Relaxed structures: amorphous Co80Nb20

A learned potential made each cell by melting and quenching, and DFT then relaxed it at 0 K.

A cell of the glass, with its volume free (Co80Nb20), relaxed in r2SCAN:
100
Lattice="10.6939 0 0 0 10.6939 0 0 0 10.6939" pbc="T T T"
Co 0.412 0.524 0.009
Co 4.288 2.097 0.003
Co 4.325 4.593 0.241
Co 7.06 5.021 0.347
Co 2.824 6.962 0.357
Nb 9.531 8.679 0.48
Co 8.923 1.217 0.624
Co 2.077 2.793 0.75
Co 7.403 7.373 0.829
Co 5.069 6.696 0.98
Co 0.58 6.601 1.14
Co 1.251 8.947 1.064
Co 3.921 8.924 1.139
Co 6.368 2.77 1.305
Nb 2.502 0.45 1.47
Co 0.373 4.153 1.484
Co 7.68 10.065 1.489
Nb 5.357 0.36 1.747
Co 9.173 6.158 1.719
Nb 8.705 3.677 1.915
Co 10.125 10.272 2.125
Co 0.032 1.855 2.22
Co 3.915 2.729 2.209
Nb 2.672 5.095 2.178
Co 5.99 8.52 2.337
Co 5.36 4.52 2.529
Co 2.472 7.715 2.562
Co 6.934 6.14 2.687
Co 7.852 1.315 2.79
Co 8.356 8.309 3.003
Co 0.206 5.224 3.43
Nb 0.078 7.851 3.389
Co 1.696 3.04 3.479
Co 3.954 9.67 3.505
Nb 4.545 6.864 3.648
Co 1.412 10.15 3.56
Co 5.526 1.864 3.742
Co 7.137 3.509 3.814
Co 3.247 1.25 3.917
Co 6.509 10.193 3.937
Co 9.472 2.717 4.162
Nb 8.709 5.763 4.413
Nb 9.347 10.492 4.417
Co 3.927 4.047 4.547
Co 2.284 5.751 4.539
Co 6.702 7.763 4.579
Co 2.461 8.1 4.811
Co 6.044 5.211 4.927
Co 0.859 1.291 5.037
Co 7.551 1.367 5.242
Nb 0.334 4.002 5.612
Co 8.97 8.073 5.635
Co 4.71 8.892 5.631
Co 2.73 10.302 5.561
Co 0.487 6.662 5.699
Co 0.475 9.177 5.683
Co 5.763 2.82 5.842
Co 5.186 0.517 5.873
Co 7.999 3.823 6.078
Co 4.209 6.527 6.112
Co 7.048 9.577 6.109
Nb 3.133 2.251 6.27
Co 9.633 1.811 6.405
Co 2.55 4.791 6.76
Nb 7.043 6.631 6.78
Co 9.291 5.706 6.861
Co 9.11 10.264 7.029
Nb 2.337 7.935 7.292
Nb 1.061 0.138 7.424
Nb 5.143 4.497 7.38
Co 1.006 2.65 7.579
Co 10.245 7.877 7.554
Co 5.243 8.082 7.733
Co 3.657 10.26 7.721
Nb 7.318 1.956 7.78
Co 9.52 3.614 8.054
Co 6.031 10.374 8.078
Co 4.747 1.714 8.215
Nb 0.668 5.421 8.214
Co 7.811 8.626 8.17
Co 7.569 4.71 8.495
Co 9.825 1.326 8.748
Co 3.514 6.084 8.887
Nb 2.976 3.563 8.991
Co 10.341 9.517 9.041
Co 2.347 1.243 9.306
Co 5.953 6.439 9.399
Nb 8.704 6.716 9.413
Co 3.875 8.288 9.493
Co 8.24 10.549 9.507
Co 5.892 3.442 9.628
Co 0.988 7.518 9.575
Co 2.038 9.642 9.695
Co 0.318 2.93 9.914
Co 4.245 10.616 9.975
Co 8.208 2.959 10.069
Co 6.416 1.085 10.183
Nb 6.239 9.004 10.266
Co 9.705 4.781 10.355
Co 1.619 5.057 10.421

A cell of the glass, with its volume free (Co80Nb20), relaxed in r2SCAN:
100
Lattice="10.6953 0 0 0 10.6953 0 0 0 10.6953" pbc="T T T"
Co 2.773 0.663 0.062
Nb 5.633 3.693 0.149
Co 3.406 7.301 0.122
Co 4.575 9.752 0.123
Co 8.133 8.364 0.308
Nb 9.33 2.751 0.422
Nb 7.932 5.503 0.54
Co 8.845 0.259 0.928
Co 10.64 5.074 0.889
Co 2.346 9.171 1.018
Co 4.837 1.475 1.075
Nb 10.518 9.039 1.1
Nb 2.756 4.796 1.296
Co 1.202 7.008 1.323
Co 5.024 5.987 1.524
Nb 0.849 0.889 1.596
Nb 6.468 10.246 1.617
Co 9.488 6.895 1.827
Co 2.825 2.343 1.893
Co 7.126 2.425 1.988
Co 6.841 7.438 2.001
Co 4.638 8.437 2.071
Co 0.634 3.388 2.249
Co 3.628 10.609 2.325
Co 8.915 4.404 2.633
Co 4.818 3.294 2.744
Co 8.466 8.979 2.68
Co 9.511 1.954 2.791
Co 6.553 4.856 3.101
Co 0.436 5.673 3.187
Nb 2.69 7.335 3.246
Co 10.113 10.418 3.321
Co 7.873 0.472 3.457
Co 5.605 1.099 3.571
Co 1.739 9.852 3.55
Co 2.407 3.74 3.801
Co 10.688 7.977 3.818
Co 5.423 7.213 3.874
Co 4.125 5.249 3.983
Nb 8.266 6.746 3.967
Co 6.379 9.332 4.038
Co 3.429 1.473 4.104
Co 1.034 1.557 4.096
Co 7.762 2.79 4.188
Co 3.947 9.507 4.449
Nb 10.327 3.698 4.641
Co 9.419 1.149 5.136
Co 8.599 9.434 5.065
Nb 5.532 3.266 5.365
Co 8.017 4.757 5.49
Co 0.196 10.05 5.471
Co 6.962 0.962 5.594
Nb 1.826 5.542 5.606
Co 5.967 5.837 5.619
Co 10.059 6.342 5.624
Co 3.887 7.209 5.672
Co 1.569 8.127 5.724
Co 2.254 0.233 5.799
Co 2.835 2.812 5.986
Co 5.679 8.7 6.182
Co 7.624 7.509 6.271
Nb 4.745 0.634 6.423
Co 0.636 2.13 6.416
Co 4.03 4.997 6.79
Nb 8.459 2.66 6.931
Co 10.387 4.331 6.934
Co 3.448 9.268 6.904
Nb 9.854 8.257 7.231
Co 10.118 0.388 7.437
Nb 7.592 10.198 7.37
Co 6.259 4.323 7.576
Co 5.48 6.862 7.695
Co 1.193 9.558 7.708
Nb 8.447 5.701 7.9
Co 0.473 6.357 7.858
Co 4.354 2.951 7.984
Co 6.445 1.857 8.129
Nb 2.845 7.069 8.066
Nb 1.93 4.121 8.182
Nb 2.235 1.187 8.263
Co 5.197 9.207 8.489
Co 10.487 2.488 8.643
Co 7.538 7.922 8.757
Co 8.673 1.088 9.172
Co 4.753 0.874 9.327
Co 7.802 3.556 9.336
Co 2.941 9.509 9.273
Co 10.155 4.625 9.393
Co 9.432 9.528 9.37
Co 4.009 5.262 9.494
Co 6.291 5.705 9.492
Co 1.073 8.233 9.688
Co 6.97 10.052 9.809
Co 0.323 0.469 9.879
Co 1.516 5.851 9.991
Co 9.791 6.999 9.955
Co 3.46 2.834 10.13
Co 6.895 1.548 10.525
Co 1.215 2.925 10.534
Co 5.823 7.766 10.499

A cell of the glass, with its volume free (Co80Nb20), relaxed in r2SCAN:
100
Lattice="10.7055 0 0 0 10.7055 0 0 0 10.7055" pbc="T T T"
Co 7.508 6.907 0.017
Co 10.582 0.279 0.062
Co 4.84 3.957 0.222
Co 9.192 3.638 0.337
Co 3.488 7.939 0.277
Nb 5.769 8.751 0.585
Co 8.351 1.509 0.676
Co 1.113 7.109 0.779
Co 0.685 2.519 0.94
Co 6.041 0.757 1.109
Nb 8.256 9.708 1.071
Nb 3.588 1.974 1.309
Co 2.514 4.221 1.525
Co 1.751 0.374 1.618
Nb 5.164 5.947 1.583
Co 9.387 7.276 1.558
Co 8.06 5.235 1.678
Co 0.057 9.174 1.867
Nb 6.544 3.162 1.968
Nb 0.191 5.03 2.034
Co 4.077 10.173 2.02
Co 2.252 8.799 2.272
Co 2.787 6.467 2.359
Co 7.056 7.489 2.387
Nb 10.095 0.72 2.527
Co 9.314 3.152 2.663
Co 4.581 8.081 2.9
Co 6.361 9.96 3.011
Co 0.439 7.321 3.222
Co 4.932 1.333 3.284
Co 7.605 1.281 3.29
Co 8.852 8.761 3.417
Nb 1.396 2.595 3.478
Co 6.38 5.153 3.515
Nb 3.996 3.926 3.57
Co 2.316 0.15 3.859
Nb 8.733 6.153 3.887
Co 1.906 5.297 4.118
Co 8.121 3.69 4.555
Nb 2.513 7.946 4.598
Co 4.299 9.851 4.615
Co 9.757 1.699 4.693
Co 10.529 4.276 4.669
Co 4.46 6.248 4.715
Co 5.941 2.939 4.835
Nb 6.413 8.129 4.754
Co 8.235 10.355 4.904
Nb 0.044 9.729 4.99
Co 5.978 0.5 5.197
Co 3.672 1.682 5.368
Co 0.23 6.563 5.42
Co 6.738 5.755 5.692
Co 1.156 1.438 5.83
Co 8.895 7.834 5.782
Co 7.696 1.787 5.949
Co 2.064 3.685 5.935
Co 4.458 4.071 6.247
Co 2.337 9.983 6.19
Co 2.699 6.096 6.298
Co 8.954 5.394 6.394
Co 4.332 8.293 6.496
Nb 9.849 3.024 6.74
Co 9.41 0.617 6.924
Co 7.158 3.855 6.97
Co 5.644 2.015 7.159
Co 6.985 7.656 7.249
Nb 1.011 8.043 7.19
Nb 6.991 10.178 7.23
Co 0.581 5.154 7.268
Co 5.033 6.096 7.271
Co 9.338 9.139 7.538
Nb 4.17 0.063 7.588
Co 3.269 2.406 7.674
Nb 0.779 0.181 8.082
Co 9.422 6.825 8.124
Co 2.851 4.777 8.178
Co 1.14 2.983 8.258
Co 7.291 5.684 8.405
Co 3.315 7.037 8.518
Co 5.204 4.026 8.609
Co 9.263 4.351 8.708
Co 5.169 8.559 8.741
Co 2.679 9.179 8.693
Nb 7.569 2.318 8.952
Co 8.816 0.07 9.234
Co 1.089 6.533 9.187
Co 7.637 8.609 9.283
Co 10.168 2.142 9.516
Co 6.396 0.05 9.642
Co 4.803 1.829 9.581
Co 5.325 6.283 9.72
Co 2.174 1.109 9.859
Co 2.86 3.297 9.938
Nb 10.197 8.529 9.92
Co 0.814 4.438 10.146
Co 7.066 4.513 10.356
Co 9.637 5.927 10.396
Co 4.007 10.405 10.361
Co 3.005 5.722 10.517
Co 1.701 9.458 10.681

A cell of the glass, with its volume free (Co80Nb20), relaxed in r2SCAN:
100
Lattice="10.6973 0 0 0 10.6973 0 0 0 10.6973" pbc="T T T"
Co 0.434 3.236 0.086
Nb 8.884 2.218 0.215
Nb 10.068 6.536 0.235
Co 6.325 2.222 0.527
Co 1.727 7.283 0.577
Co 8.665 8.777 0.554
Nb 7.315 4.677 0.754
Nb 6.282 7.815 0.762
Co 5.276 10.467 0.752
Co 4.608 4.32 0.92
Nb 2.583 9.822 0.926
Co 7.656 0.122 1.026
Co 10.263 0.172 1.141
Co 1.633 1.512 1.146
Nb 3.997 2.077 1.455
Nb 1.841 4.617 1.576
Co 3.643 6.599 1.865
Co 9.648 4.501 1.968
Co 8.275 6.803 2.04
Co 10.515 2.329 2.323
Nb 10.473 8.748 2.299
Co 7.916 2.555 2.437
Co 4.713 8.811 2.449
Co 5.717 5.842 2.453
Co 5.866 3.503 2.754
Co 0.191 6.309 2.757
Co 2.233 8.14 2.905
Nb 6.111 0.719 3.049
Co 7.763 9.286 2.988
Co 1.082 0.125 3.099
Co 3.591 0.148 3.184
Co 9.067 0.656 3.281
Co 2.184 2.359 3.252
Co 3.749 4.603 3.431
Co 7.808 5.037 3.586
Co 0.685 4.113 3.847
Co 6.606 7.364 3.84
Co 9.116 7.481 4.1
Co 4.351 2.435 4.189
Co 9.171 3.318 4.16
Co 4.207 7.181 4.195
Co 2.073 5.986 4.297
Co 0.275 1.839 4.592
Co 0.73 7.787 4.691
Co 5.485 9.345 4.654
Co 6.748 2.582 4.778
Co 5.761 5.017 4.838
Co 2.8 9.317 4.832
Co 7.352 0.182 5.128
Co 10.098 5.631 5.086
Co 2.303 0.906 5.174
Nb 10.308 10.035 5.275
Co 7.8 8.712 5.462
Nb 2.437 3.469 5.703
Co 7.831 6.227 5.699
Co 8.931 1.616 5.76
Nb 4.687 0.777 6.028
Co 3.763 5.703 6.005
Co 5.7 7.377 6.095
Co 10.428 3.597 6.157
Co 7.902 3.914 6.289
Co 4.911 3.311 6.499
Co 9.876 7.757 6.547
Co 1.722 8.252 6.666
Co 4.089 8.858 6.748
Co 0.561 1.3 6.844
Co 1.234 5.767 6.787
Co 6.803 1.708 7.121
Co 6.316 9.716 7.094
Co 2.353 10.46 7.203
Co 8.576 10.266 7.38
Co 7.652 7.694 7.522
Nb 6.065 5.315 7.578
Co 2.954 1.959 7.721
Nb 9.397 5.492 7.802
Co 0.145 9.682 7.859
Nb 9.12 2.211 8.133
Co 3.338 4.495 8.1
Nb 0.948 3.475 8.262
Nb 3.3 6.954 8.311
Co 0.667 7.423 8.586
Co 5.665 7.742 8.647
Co 7.299 3.701 8.992
Co 9.26 8.287 8.961
Nb 4.633 10.026 8.99
Nb 4.998 2.758 9.06
Co 2.274 9.168 9.157
Co 6.925 0.926 9.309
Nb 0.887 0.831 9.482
Co 1.169 5.458 9.527
Co 7.176 9.323 9.473
Co 7.724 6.544 9.675
Co 9.195 10.621 9.678
Co 9.411 4.456 9.933
Co 5.432 5.714 9.911
Co 3.282 0.938 10.006
Co 2.692 3.243 10.134
Co 3.224 5.61 10.406
Co 0.272 9.09 10.37
Co 4.014 7.974 10.595
